Relaxed structures from a DFT study of an adlayer of SiCl on Si-terminated IrSi(011) (axes b < a < c)

They can include metastable forms and reference structures, such as a clean host or a free molecule. Learned potentials proposed many of the starting structures, and made any amorphous part.

A slab (Cl12Ir48Si60), relaxed in rev-vdW-DF2 with the first 48 atoms held:
120
Lattice="13.176 0 0 -5.5698 11.9409 0 0 0 25" pbc="T T F"
Si 6.923 2.416 6
Si -0.296 2.818 6
Si 2.237 5.401 6
Si 8.194 5.803 6
Si -2.449 8.386 6
Si 3.507 8.788 6
Si 6.04 11.371 6
Si -1.179 11.774 6
Ir 0.398 0.6 6.788
Ir 4.62 2.107 6.788
Ir 8.888 3.585 6.788
Ir -0.066 5.092 6.788
Ir 4.201 6.571 6.788
Ir 8.423 8.078 6.788
Ir -0.485 9.556 6.788
Ir 3.737 11.063 6.788
Ir 6.696 0.194 7.05
Ir 10.963 1.672 7.05
Ir 2.009 3.179 7.05
Ir 6.277 4.657 7.05
Ir -2.677 6.164 7.05
Ir 1.59 7.643 7.05
Ir 5.812 9.15 7.05
Ir -3.096 10.628 7.05
Si 2.703 0.961 7.837
Si 8.66 1.364 7.837
Si 11.193 3.947 7.837
Si 3.973 4.349 7.837
Si 6.506 6.932 7.837
Si -0.713 7.334 7.837
Si 1.82 9.917 7.837
Si 7.777 10.319 7.837
Si 12.434 0.724 8.916
Si 5.215 1.126 8.916
Si 7.747 3.709 8.916
Si 0.528 4.111 8.916
Si 3.061 6.694 8.916
Si 9.018 7.096 8.916
Si -1.625 9.68 8.916
Si 4.331 10.082 8.916
Ir 10.131 0.415 9.704
Ir 1.222 1.894 9.704
Ir 5.444 3.401 9.704
Ir 9.712 4.879 9.704
Ir 0.758 6.386 9.704
Ir 5.025 7.864 9.704
Ir -3.929 9.371 9.704
Ir 0.339 10.849 9.704
Ir 11.785 2.964 9.948
Ir 2.412 8.934 9.948
Ir 3.315 0.014 10.03
Ir 7.548 1.502 10.047
Ir 2.848 4.522 10.011
Ir 7.118 5.984 10.029
Ir -1.825 7.472 10.047
Ir 6.651 10.493 10.012
Si 3.489 2.317 10.678
Si 9.538 2.664 10.714
Si 4.839 5.651 10.706
Si 7.291 8.288 10.678
Si 0.165 8.635 10.713
Si -4.534 11.622 10.707
Si -1.169 5.216 10.839
Si 2.635 11.187 10.84
Si 0.058 2.094 11.796
Si 6.067 2.459 11.821
Si 8.622 5.058 11.792
Si 3.861 8.065 11.796
Si -3.308 8.428 11.821
Si -0.751 11.028 11.792
Si 1.337 5.475 11.881
Si 5.141 11.446 11.881
Ir 10.999 1.793 12.725
Ir 2.003 3.251 12.691
Ir 1.626 7.763 12.724
Ir 5.808 9.222 12.692
Ir 6.704 0.299 12.813
Ir 4.066 1.28 12.831
Ir 8.321 2.791 12.818
Ir 6.292 4.68 12.802
Ir 3.626 5.687 12.773
Ir -2.669 6.269 12.813
Ir 7.87 7.25 12.83
Ir -1.052 8.761 12.818
Ir -3.082 10.65 12.8
Ir 7.43 11.658 12.774
Ir -0.548 4.399 13.133
Ir 3.256 10.369 13.134
Si 1.793 0.977 13.438
Si 5.596 6.947 13.436
Si 4.335 3.526 13.487
Si 8.138 9.496 13.487
Si 8.995 0.686 13.643
Si -0.378 6.657 13.643
Si 10.249 4.027 13.663
Si 0.876 9.997 13.662
Si -1.641 10.206 14.649
Si 5.209 0.262 14.657
Si 0.823 3.066 14.735
Si 7.732 4.236 14.65
Si 9.013 6.233 14.658
Si 4.625 9.036 14.735
Si 1.969 7.508 15.049
Si 0.164 0.471 15.09
Si 11.341 1.536 15.051
Si 3.967 6.442 15.09
Si -1.59 3.719 15.537
Si 2.211 9.689 15.537
Cl 9.586 0.72 16.045
Cl 0.211 6.691 16.042
Cl 1.839 3.486 16.507
Cl 5.64 9.456 16.509
Cl 5.327 1.039 16.562
Cl 7.511 3.541 16.58
Cl 9.128 7.012 16.562
Cl -1.862 9.51 16.58
Cl 4.765 5.551 16.773
Cl -4.605 11.519 16.771
Cl -1.666 4.509 17.453
Cl 2.138 10.479 17.453

A slab (Cl12Ir48Si60), relaxed in rev-vdW-DF2 with the first 48 atoms held:
120
Lattice="13.176 0 0 -5.5698 11.9409 0 0 0 25" pbc="T T F"
Si 6.923 2.416 6
Si -0.296 2.818 6
Si 2.237 5.401 6
Si 8.194 5.803 6
Si -2.449 8.386 6
Si 3.507 8.788 6
Si 6.04 11.371 6
Si -1.179 11.774 6
Ir 0.398 0.6 6.788
Ir 4.62 2.107 6.788
Ir 8.888 3.585 6.788
Ir -0.066 5.092 6.788
Ir 4.201 6.571 6.788
Ir 8.423 8.078 6.788
Ir -0.485 9.556 6.788
Ir 3.737 11.063 6.788
Ir 6.696 0.194 7.05
Ir 10.963 1.672 7.05
Ir 2.009 3.179 7.05
Ir 6.277 4.657 7.05
Ir -2.677 6.164 7.05
Ir 1.59 7.643 7.05
Ir 5.812 9.15 7.05
Ir -3.096 10.628 7.05
Si 2.703 0.961 7.837
Si 8.66 1.364 7.837
Si 11.193 3.947 7.837
Si 3.973 4.349 7.837
Si 6.506 6.932 7.837
Si -0.713 7.334 7.837
Si 1.82 9.917 7.837
Si 7.777 10.319 7.837
Si 12.434 0.724 8.916
Si 5.215 1.126 8.916
Si 7.747 3.709 8.916
Si 0.528 4.111 8.916
Si 3.061 6.694 8.916
Si 9.018 7.096 8.916
Si -1.625 9.68 8.916
Si 4.331 10.082 8.916
Ir 10.131 0.415 9.704
Ir 1.222 1.894 9.704
Ir 5.444 3.401 9.704
Ir 9.712 4.879 9.704
Ir 0.758 6.386 9.704
Ir 5.025 7.864 9.704
Ir -3.929 9.371 9.704
Ir 0.339 10.849 9.704
Ir -1.373 2.997 9.945
Ir 2.835 4.496 9.936
Ir 3.316 -0.001 10.021
Ir 7.535 1.505 10.028
Ir 7.1 5.979 9.992
Ir -1.828 7.488 10.049
Ir 2.44 8.957 10.013
Ir 6.654 10.471 10.035
Si 3.506 2.3 10.649
Si 9.538 2.669 10.675
Si 4.786 5.654 10.738
Si 7.282 8.259 10.733
Si 0.174 8.623 10.735
Si 2.622 11.233 10.721
Si -4.538 11.609 10.723
Si -1.18 5.26 10.764
Si 0.049 2.032 11.787
Si 6.042 2.378 11.815
Si 8.577 5.029 11.762
Si 1.343 5.451 11.836
Si -3.33 8.405 11.84
Si -0.758 10.958 11.803
Si 3.928 7.993 11.869
Si 5.151 11.349 11.889
Ir 10.913 1.726 12.545
Ir 2.054 3.217 12.552
Ir 8.278 2.744 12.739
Ir 6.256 4.662 12.655
Ir -2.683 6.203 12.747
Ir 1.611 7.701 12.727
Ir 6.707 0.2 12.8
Ir 4.09 1.225 12.795
Ir -1.06 8.739 12.84
Ir 5.801 9.166 12.842
Ir 3.217 10.229 12.842
Ir -3.11 10.634 12.788
Ir 7.396 11.713 12.84
Ir -0.59 4.203 12.868
Ir 3.642 5.722 12.927
Ir 7.89 7.229 12.887
Si 1.819 0.945 13.409
Si 4.343 3.491 13.458
Si 8.109 9.506 13.528
Si 8.986 0.58 13.561
Si 10.254 3.935 13.62
Si -0.459 6.591 13.622
Si 5.671 6.861 13.651
Si 0.962 9.88 13.777
Si 7.669 4.21 14.539
Si 5.235 0.196 14.643
Si -1.695 10.206 14.645
Si 9.073 6.112 14.655
Si 2.068 6.443 14.687
Si 1.312 2.997 14.79
Si 11.123 2.177 14.916
Si 4.335 9.226 14.883
Si -0.071 0.917 15.019
Si 0.208 4.995 15.174
Si 4.24 6.838 15.445
Cl 9.405 0.807 15.774
Si 2.072 9.598 15.874
Cl 2.777 2.928 16.311
Cl 5.474 0.914 16.547
Cl 7.132 3.705 16.461
Cl 5.557 9.869 16.469
Cl 9.369 6.722 16.593
Cl -2.193 9.651 16.566
Cl 1.22 7.791 16.737
Cl 0.54 0.069 16.807
Cl -0.759 4.927 17.008
Cl 4.668 6.135 17.339
Cl 2.154 10.681 17.652

A slab (Cl14Ir48Si62), relaxed in rev-vdW-DF2 with the first 48 atoms held:
124
Lattice="13.176 0 0 -5.5698 11.9409 0 0 0 25" pbc="T T F"
Si 6.923 2.416 6
Si -0.296 2.818 6
Si 2.237 5.401 6
Si 8.194 5.803 6
Si -2.449 8.386 6
Si 3.507 8.788 6
Si 6.04 11.371 6
Si -1.179 11.774 6
Ir 0.398 0.6 6.788
Ir 4.62 2.107 6.788
Ir 8.888 3.585 6.788
Ir -0.066 5.092 6.788
Ir 4.201 6.571 6.788
Ir 8.423 8.078 6.788
Ir -0.485 9.556 6.788
Ir 3.737 11.063 6.788
Ir 6.696 0.194 7.05
Ir 10.963 1.672 7.05
Ir 2.009 3.179 7.05
Ir 6.277 4.657 7.05
Ir -2.677 6.164 7.05
Ir 1.59 7.643 7.05
Ir 5.812 9.15 7.05
Ir -3.096 10.628 7.05
Si 2.703 0.961 7.837
Si 8.66 1.364 7.837
Si 11.193 3.947 7.837
Si 3.973 4.349 7.837
Si 6.506 6.932 7.837
Si -0.713 7.334 7.837
Si 1.82 9.917 7.837
Si 7.777 10.319 7.837
Si 12.434 0.724 8.916
Si 5.215 1.126 8.916
Si 7.747 3.709 8.916
Si 0.528 4.111 8.916
Si 3.061 6.694 8.916
Si 9.018 7.096 8.916
Si -1.625 9.68 8.916
Si 4.331 10.082 8.916
Ir 10.131 0.415 9.704
Ir 1.222 1.894 9.704
Ir 5.444 3.401 9.704
Ir 9.712 4.879 9.704
Ir 0.758 6.386 9.704
Ir 5.025 7.864 9.704
Ir -3.929 9.371 9.704
Ir 0.339 10.849 9.704
Ir 7.528 1.506 9.941
Ir -1.832 7.49 9.884
Ir 6.647 10.463 9.893
Ir -1.369 2.979 9.981
Ir 2.84 4.468 9.96
Ir 7.104 5.962 10.042
Ir 2.423 8.95 10.034
Ir -2.278 11.932 9.975
Si -1.139 5.27 10.637
Si 3.523 2.262 10.738
Si 9.491 2.659 10.724
Si 7.325 8.262 10.669
Si 0.121 8.608 10.728
Si 2.639 11.241 10.702
Si 4.793 5.618 10.788
Si -4.582 11.605 10.752
Si 6.046 2.435 11.832
Si 1.391 5.425 11.787
Si -3.348 8.364 11.772
Si -0.868 10.943 11.825
Si 5.166 11.321 11.787
Si 0.13 1.97 11.855
Si 8.559 4.939 11.878
Si 3.823 7.933 11.88
Ir -2.599 6.115 12.291
Ir 5.889 9.11 12.386
Ir 6.731 0.169 12.501
Ir 10.959 1.665 12.564
Ir 2.093 3.157 12.723
Ir -0.533 4.155 12.688
Ir -3.149 10.644 12.666
Ir 4.111 1.191 12.833
Ir 6.295 4.648 12.779
Ir 7.941 7.129 12.783
Ir 1.514 7.632 12.782
Ir -1.116 8.696 12.848
Ir 8.424 2.747 12.922
Ir 3.216 10.107 12.871
Ir 7.457 11.725 12.938
Ir 3.643 5.748 12.956
Si 0.894 9.879 13.536
Si 5.707 6.944 13.557
Si 8.056 9.439 13.624
Si 9.068 0.442 13.65
Si 1.83 0.915 13.747
Si 4.351 3.483 13.745
Si 10.412 4.001 13.65
Si -0.706 6.459 13.743
Si 1.165 4.479 14.409
Si 11.474 0.652 14.608
Si -2.69 9.289 14.593
Si 5.788 0.615 14.691
Si 7.115 3.672 14.713
Si 1.87 6.677 14.892
Si 9.166 7.3 14.896
Si 4.287 9.495 14.955
Si 6.501 10.305 15.212
Si -2.325 5.641 15.347
Si 4.146 7.093 15.298
Si 7.855 1.428 15.388
Cl 0.407 10.515 15.673
Si 4.467 2.272 15.798
Si 2.244 1.557 16.05
Cl 11.703 1.882 16.245
Cl 7.671 4.699 16.389
Cl 1.258 3.57 16.48
Cl -2.61 10.217 16.454
Cl 0.943 7.356 16.662
Cl 8.091 7.698 16.67
Cl 3.466 10.171 16.786
Cl 4.666 6.262 17.12
Cl 7.014 10.711 17.192
Cl 8.452 1.611 17.36
Cl -2.014 5.248 17.383
Cl 5.073 2.781 17.728
Cl 1.894 0.9 17.977

A slab (Cl14Ir48Si62), relaxed in rev-vdW-DF2 with the first 48 atoms held:
124
Lattice="13.176 0 0 -5.5698 11.9409 0 0 0 25" pbc="T T F"
Si 6.923 2.416 6
Si -0.296 2.818 6
Si 2.237 5.401 6
Si 8.194 5.803 6
Si -2.449 8.386 6
Si 3.507 8.788 6
Si 6.04 11.371 6
Si -1.179 11.774 6
Ir 0.398 0.6 6.788
Ir 4.62 2.107 6.788
Ir 8.888 3.585 6.788
Ir -0.066 5.092 6.788
Ir 4.201 6.571 6.788
Ir 8.423 8.078 6.788
Ir -0.485 9.556 6.788
Ir 3.737 11.063 6.788
Ir 6.696 0.194 7.05
Ir 10.963 1.672 7.05
Ir 2.009 3.179 7.05
Ir 6.277 4.657 7.05
Ir -2.677 6.164 7.05
Ir 1.59 7.643 7.05
Ir 5.812 9.15 7.05
Ir -3.096 10.628 7.05
Si 2.703 0.961 7.837
Si 8.66 1.364 7.837
Si 11.193 3.947 7.837
Si 3.973 4.349 7.837
Si 6.506 6.932 7.837
Si -0.713 7.334 7.837
Si 1.82 9.917 7.837
Si 7.777 10.319 7.837
Si 12.434 0.724 8.916
Si 5.215 1.126 8.916
Si 7.747 3.709 8.916
Si 0.528 4.111 8.916
Si 3.061 6.694 8.916
Si 9.018 7.096 8.916
Si -1.625 9.68 8.916
Si 4.331 10.082 8.916
Ir 10.131 0.415 9.704
Ir 1.222 1.894 9.704
Ir 5.444 3.401 9.704
Ir 9.712 4.879 9.704
Ir 0.758 6.386 9.704
Ir 5.025 7.864 9.704
Ir -3.929 9.371 9.704
Ir 0.339 10.849 9.704
Ir 7.53 1.503 9.944
Ir 2.828 4.462 9.945
Ir -1.824 7.477 9.935
Ir 6.652 10.469 9.937
Ir -1.363 2.995 10.023
Ir 7.101 5.967 10.029
Ir -2.277 11.933 9.973
Ir 2.431 8.962 10.07
Si 3.525 2.268 10.738
Si 9.504 2.636 10.736
Si -1.135 5.282 10.677
Si 7.305 8.271 10.665
Si 0.139 8.616 10.744
Si 2.646 11.254 10.731
Si 4.781 5.63 10.757
Si -4.575 11.622 10.77
Si -3.262 8.407 11.724
Si 6.052 2.46 11.832
Si 8.566 4.956 11.82
Si 1.428 5.487 11.793
Si -0.805 11.002 11.815
Si 5.166 11.387 11.813
Si 0.156 1.997 11.88
Si 3.891 7.99 11.907
Ir -2.614 6.147 12.519
Ir 6.754 0.238 12.552
Ir 5.919 9.179 12.584
Ir 11.043 1.71 12.721
Ir 2.11 3.199 12.721
Ir -0.496 4.226 12.749
Ir 6.314 4.681 12.743
Ir 7.918 7.135 12.733
Ir -3.059 10.711 12.692
Ir 4.122 1.23 12.854
Ir 8.458 2.778 12.944
Ir 3.685 5.769 12.89
Ir 1.58 7.66 12.883
Ir -1.052 8.737 12.88
Ir 3.192 10.158 12.921
Ir 7.484 11.707 13.007
Si 8.249 9.425 13.386
Si 10.441 3.945 13.54
Si 5.698 6.933 13.644
Si 0.903 9.949 13.574
Si 9.078 0.494 13.732
Si 4.373 3.528 13.715
Si -0.489 6.515 13.74
Si 1.846 0.965 13.761
Si 1.228 4.479 14.454
Si 9.565 7.24 14.47
Si -2.615 9.389 14.605
Si 11.495 0.608 14.714
Si 5.767 0.738 14.721
Si 7.153 3.85 14.713
Si 6.124 10.191 14.777
Si 2.077 6.64 14.946
Si 3.929 9.552 15.113
Si 7.83 1.613 15.404
Si 4.302 7.208 15.491
Cl 0.37 10.648 15.713
Si 4.442 2.415 15.806
Cl 10.74 4.153 15.844
Si -1.887 6.319 15.779
Si 2.251 1.613 16.027
Cl 7.649 5.185 16.236
Cl 7.29 9.436 16.367
Cl 1.064 3.509 16.508
Cl 11.88 1.206 16.65
Cl -2.559 9.969 16.588
Cl 1.188 7.389 16.728
Cl 3.339 10.367 16.952
Cl 8.477 1.935 17.36
Cl 4.782 6.704 17.44
Cl 5.037 3.084 17.692
Cl -1.826 6.587 17.834
Cl 1.928 0.777 17.892

A slab (Cl14Ir48Si62), relaxed in rev-vdW-DF2 with the first 48 atoms held:
124
Lattice="13.176 0 0 -5.5698 11.9409 0 0 0 25" pbc="T T F"
Si 6.923 2.416 6
Si -0.296 2.818 6
Si 2.237 5.401 6
Si 8.194 5.803 6
Si -2.449 8.386 6
Si 3.507 8.788 6
Si 6.04 11.371 6
Si -1.179 11.774 6
Ir 0.398 0.6 6.788
Ir 4.62 2.107 6.788
Ir 8.888 3.585 6.788
Ir -0.066 5.092 6.788
Ir 4.201 6.571 6.788
Ir 8.423 8.078 6.788
Ir -0.485 9.556 6.788
Ir 3.737 11.063 6.788
Ir 6.696 0.194 7.05
Ir 10.963 1.672 7.05
Ir 2.009 3.179 7.05
Ir 6.277 4.657 7.05
Ir -2.677 6.164 7.05
Ir 1.59 7.643 7.05
Ir 5.812 9.15 7.05
Ir -3.096 10.628 7.05
Si 2.703 0.961 7.837
Si 8.66 1.364 7.837
Si 11.193 3.947 7.837
Si 3.973 4.349 7.837
Si 6.506 6.932 7.837
Si -0.713 7.334 7.837
Si 1.82 9.917 7.837
Si 7.777 10.319 7.837
Si 12.434 0.724 8.916
Si 5.215 1.126 8.916
Si 7.747 3.709 8.916
Si 0.528 4.111 8.916
Si 3.061 6.694 8.916
Si 9.018 7.096 8.916
Si -1.625 9.68 8.916
Si 4.331 10.082 8.916
Ir 10.131 0.415 9.704
Ir 1.222 1.894 9.704
Ir 5.444 3.401 9.704
Ir 9.712 4.879 9.704
Ir 0.758 6.386 9.704
Ir 5.025 7.864 9.704
Ir -3.929 9.371 9.704
Ir 0.339 10.849 9.704
Ir 7.529 1.512 9.931
Ir -1.369 2.994 10.038
Ir 2.846 4.477 9.983
Ir 7.117 5.97 10.033
Ir -1.854 7.452 9.951
Ir 6.663 10.474 10.011
Ir -2.257 11.939 9.969
Ir 2.422 8.961 10.058
Si 3.522 2.269 10.744
Si 9.499 2.652 10.745
Si -1.16 5.282 10.71
Si 4.831 5.626 10.719
Si 7.312 8.261 10.7
Si 2.633 11.268 10.669
Si -4.523 11.62 10.71
Si 0.095 8.614 10.777
Si 6.036 2.473 11.826
Si 1.413 5.468 11.779
Si -3.288 8.373 11.79
Si -0.812 10.98 11.833
Si 5.168 11.406 11.777
Si 0.141 2.014 11.869
Si 8.595 5.021 11.853
Si 3.914 7.96 11.859
Ir 6.743 0.256 12.517
Ir -3.076 10.654 12.643
Ir 2.086 3.185 12.748
Ir -2.602 6.194 12.687
Ir 5.805 9.184 12.71
Ir 11.016 1.681 12.763
Ir -0.502 4.224 12.78
Ir 6.319 4.662 12.776
Ir 3.67 5.67 12.812
Ir 7.837 7.176 12.783
Ir 1.649 7.699 12.771
Ir 3.2 10.201 12.777
Ir 4.093 1.212 12.852
Ir 8.458 2.816 12.943
Ir 7.471 11.702 12.877
Ir -0.954 8.796 12.988
Si 8.145 9.503 13.421
Si 9.015 0.525 13.626
Si 10.451 3.893 13.574
Si -0.299 6.529 13.647
Si 5.612 6.906 13.65
Si 0.989 9.966 13.584
Si 1.801 0.946 13.717
Si 4.361 3.486 13.745
Si 1.256 4.512 14.476
Si 4.81 10.267 14.541
Si 11.567 0.373 14.649
Si 5.767 0.693 14.695
Si 7.079 3.73 14.723
Si -2.71 9.412 14.662
Si 2.215 6.691 14.804
Si -2.937 6.346 15.001
Si 8.456 7.768 15.068
Si 7.841 1.504 15.397
Si 4.355 7.013 15.625
Si -1.164 7.568 15.692
Si 4.396 2.279 15.824
Cl 0.525 10.607 15.784
Cl 10.487 4.286 15.908
Si 2.183 1.484 16.058
Cl 1.041 3.581 16.448
Cl 7.36 4.899 16.411
Cl -2.804 10.655 16.372
Cl 4.247 9.45 16.466
Cl 11.917 1.023 16.576
Cl 1.283 7.504 16.631
Cl 7.422 8.335 16.78
Cl 8.518 1.67 17.363
Cl 4.51 6.104 17.474
Cl 5.045 2.696 17.771
Cl -1.55 7.866 17.767
Cl 1.786 1.052 18.067

A slab (Cl16Ir48Si64), relaxed in rev-vdW-DF2 with the first 48 atoms held:
128
Lattice="13.176 0 0 -5.5698 11.9409 0 0 0 25" pbc="T T F"
Si 6.923 2.416 6
Si -0.296 2.818 6
Si 2.237 5.401 6
Si 8.194 5.803 6
Si -2.449 8.386 6
Si 3.507 8.788 6
Si 6.04 11.371 6
Si -1.179 11.774 6
Ir 0.398 0.6 6.788
Ir 4.62 2.107 6.788
Ir 8.888 3.585 6.788
Ir -0.066 5.092 6.788
Ir 4.201 6.571 6.788
Ir 8.423 8.078 6.788
Ir -0.485 9.556 6.788
Ir 3.737 11.063 6.788
Ir 6.696 0.194 7.05
Ir 10.963 1.672 7.05
Ir 2.009 3.179 7.05
Ir 6.277 4.657 7.05
Ir -2.677 6.164 7.05
Ir 1.59 7.643 7.05
Ir 5.812 9.15 7.05
Ir -3.096 10.628 7.05
Si 2.703 0.961 7.837
Si 8.66 1.364 7.837
Si 11.193 3.947 7.837
Si 3.973 4.349 7.837
Si 6.506 6.932 7.837
Si -0.713 7.334 7.837
Si 1.82 9.917 7.837
Si 7.777 10.319 7.837
Si 12.434 0.724 8.916
Si 5.215 1.126 8.916
Si 7.747 3.709 8.916
Si 0.528 4.111 8.916
Si 3.061 6.694 8.916
Si 9.018 7.096 8.916
Si -1.625 9.68 8.916
Si 4.331 10.082 8.916
Ir 10.131 0.415 9.704
Ir 1.222 1.894 9.704
Ir 5.444 3.401 9.704
Ir 9.712 4.879 9.704
Ir 0.758 6.386 9.704
Ir 5.025 7.864 9.704
Ir -3.929 9.371 9.704
Ir 0.339 10.849 9.704
Ir 7.536 1.514 9.986
Ir -1.378 2.977 10.003
Ir 2.849 4.5 9.986
Ir 7.112 5.962 10.003
Ir -1.837 7.485 9.986
Ir 2.425 8.947 10.004
Ir 6.653 10.47 9.986
Ir -2.261 11.932 10.003
Si 3.525 2.276 10.681
Si 9.524 2.637 10.72
Si -1.161 5.261 10.681
Si 4.838 5.622 10.72
Si 7.328 8.246 10.681
Si 0.151 8.607 10.72
Si 2.642 11.231 10.681
Si -4.535 11.592 10.72
Si 0.022 1.936 11.843
Si 5.993 2.407 11.782
Si 8.512 4.921 11.843
Si 1.307 5.393 11.782
Si 3.825 7.907 11.843
Si -3.38 8.378 11.782
Si -0.861 10.892 11.843
Si 5.11 11.362 11.782
Ir 6.713 0.077 12.57
Ir 2.027 3.062 12.57
Ir -2.66 6.048 12.569
Ir 5.83 9.033 12.57
Ir 10.911 1.686 12.71
Ir 6.225 4.672 12.711
Ir 1.538 7.657 12.711
Ir -3.148 10.642 12.71
Ir 4.125 1.162 12.788
Ir 8.241 2.691 12.78
Ir -0.561 4.147 12.788
Ir 3.554 5.676 12.78
Ir 7.928 7.132 12.788
Ir -1.132 8.661 12.78
Ir 3.242 10.118 12.788
Ir 7.357 11.646 12.78
Si 8.876 0.489 13.629
Si 1.817 0.89 13.65
Si 4.189 3.474 13.628
Si 10.307 3.876 13.649
Si -0.498 6.46 13.628
Si 5.62 6.861 13.649
Si 7.993 9.445 13.629
Si 0.934 9.846 13.65
Si 5.905 1.201 14.454
Si 1.219 4.186 14.454
Si 9.708 7.172 14.453
Si 5.022 10.157 14.454
Si 11.514 0.423 14.651
Si 6.828 3.409 14.651
Si 2.142 6.394 14.652
Si -2.546 9.379 14.652
Si 9.576 1.014 15.802
Si 4.888 3.999 15.801
Si 0.202 6.984 15.801
Si -4.483 9.969 15.802
Si 1.482 0.308 15.905
Si 9.972 3.293 15.905
Si 5.287 6.278 15.904
Si 0.599 9.263 15.905
Cl 6.037 0.496 16.411
Cl 1.35 3.481 16.41
Cl 9.839 6.465 16.41
Cl 5.154 9.451 16.41
Cl 12.695 0.839 16.694
Cl 8.007 3.825 16.69
Cl 3.321 6.81 16.689
Cl -1.364 9.794 16.694
Cl 2.665 0.666 17.56
Cl 11.152 3.651 17.561
Cl 6.466 6.636 17.561
Cl 1.782 9.621 17.559
Cl 9.288 0.398 17.762
Cl 4.601 3.383 17.761
Cl -0.085 6.367 17.761
Cl 8.405 9.352 17.762

A slab (Cl16Ir48Si64), relaxed in rev-vdW-DF2 with the first 48 atoms held:
128
Lattice="13.176 0 0 -5.5698 11.9409 0 0 0 25" pbc="T T F"
Si 6.923 2.416 6
Si -0.296 2.818 6
Si 2.237 5.401 6
Si 8.194 5.803 6
Si -2.449 8.386 6
Si 3.507 8.788 6
Si 6.04 11.371 6
Si -1.179 11.774 6
Ir 0.398 0.6 6.788
Ir 4.62 2.107 6.788
Ir 8.888 3.585 6.788
Ir -0.066 5.092 6.788
Ir 4.201 6.571 6.788
Ir 8.423 8.078 6.788
Ir -0.485 9.556 6.788
Ir 3.737 11.063 6.788
Ir 6.696 0.194 7.05
Ir 10.963 1.672 7.05
Ir 2.009 3.179 7.05
Ir 6.277 4.657 7.05
Ir -2.677 6.164 7.05
Ir 1.59 7.643 7.05
Ir 5.812 9.15 7.05
Ir -3.096 10.628 7.05
Si 2.703 0.961 7.837
Si 8.66 1.364 7.837
Si 11.193 3.947 7.837
Si 3.973 4.349 7.837
Si 6.506 6.932 7.837
Si -0.713 7.334 7.837
Si 1.82 9.917 7.837
Si 7.777 10.319 7.837
Si 12.434 0.724 8.916
Si 5.215 1.126 8.916
Si 7.747 3.709 8.916
Si 0.528 4.111 8.916
Si 3.061 6.694 8.916
Si 9.018 7.096 8.916
Si -1.625 9.68 8.916
Si 4.331 10.082 8.916
Ir 10.131 0.415 9.704
Ir 1.222 1.894 9.704
Ir 5.444 3.401 9.704
Ir 9.712 4.879 9.704
Ir 0.758 6.386 9.704
Ir 5.025 7.864 9.704
Ir -3.929 9.371 9.704
Ir 0.339 10.849 9.704
Ir 7.535 1.5 9.936
Ir 2.853 4.482 9.907
Ir -1.845 7.473 9.904
Ir 6.65 10.469 9.906
Ir -1.37 2.994 10.027
Ir 7.108 5.971 10.033
Ir 2.432 8.961 9.994
Ir -2.268 11.932 9.96
Si 3.52 2.279 10.689
Si -1.17 5.281 10.695
Si 7.301 8.27 10.689
Si 0.106 8.618 10.715
Si 2.648 11.24 10.688
Si -4.584 11.621 10.717
Si 9.47 2.655 10.819
Si 4.786 5.625 10.814
Si 6.12 2.45 11.79
Si 1.41 5.371 11.767
Si -3.343 8.314 11.76
Si -0.825 10.944 11.813
Si 5.197 11.362 11.781
Si 0.111 1.975 11.878
Si 8.577 4.964 11.878
Si 3.916 7.945 11.887
Ir 6.741 0.199 12.537
Ir 2.137 3.196 12.49
Ir -2.574 6.161 12.465
Ir 5.911 9.17 12.463
Ir -3.13 10.622 12.522
Ir 10.964 1.666 12.637
Ir 1.583 7.664 12.574
Ir 4.118 1.201 12.715
Ir 6.266 4.678 12.725
Ir -0.548 4.125 12.786
Ir 7.883 7.125 12.817
Ir 3.223 10.15 12.818
Ir -1.027 8.753 12.925
Ir 7.501 11.712 12.944
Ir 8.401 2.835 13.077
Ir 3.671 5.758 13.115
Si 4.379 3.431 13.497
Si -0.372 6.483 13.519
Si 0.964 9.869 13.519
Si 9.073 0.518 13.575
Si 1.855 0.96 13.614
Si 8.137 9.423 13.565
Si 10.406 4.005 13.722
Si 5.641 7.041 13.753
Si 11.444 0.388 14.63
Si 1.972 6.628 14.611
Si -2.735 9.504 14.581
Si 6.15 0.452 14.786
Si 6.681 3.579 14.766
Si 0.458 4.601 14.873
Si 8.794 6.814 14.933
Si 4.266 10.283 14.983
Si 2.787 4.284 15.128
Si -1.813 7.323 15.232
Si 8.075 1.532 15.424
Si 6.955 10.151 15.443
Si 2.353 1.952 15.709
Si 4.716 1.975 15.685
Si 10.245 5.24 15.738
Si 5.392 8.363 15.671
Cl 0.568 10.397 15.73
Cl 11.714 1.656 16.236
Cl -2.623 10.735 16.255
Cl 6.791 4.82 16.425
Cl 2.065 7.636 16.384
Cl 8.318 7.745 16.777
Cl -0.105 4.577 16.867
Cl 3.526 10.85 16.89
Cl 3.495 4.811 17.038
Cl -1.161 7.914 17.144
Cl 8.646 2.126 17.3
Cl 7.388 10.824 17.355
Cl 1.691 1.713 17.647
Cl 5.236 1.91 17.726
Cl 5.158 7.862 17.672
Cl 10.014 4.998 17.786
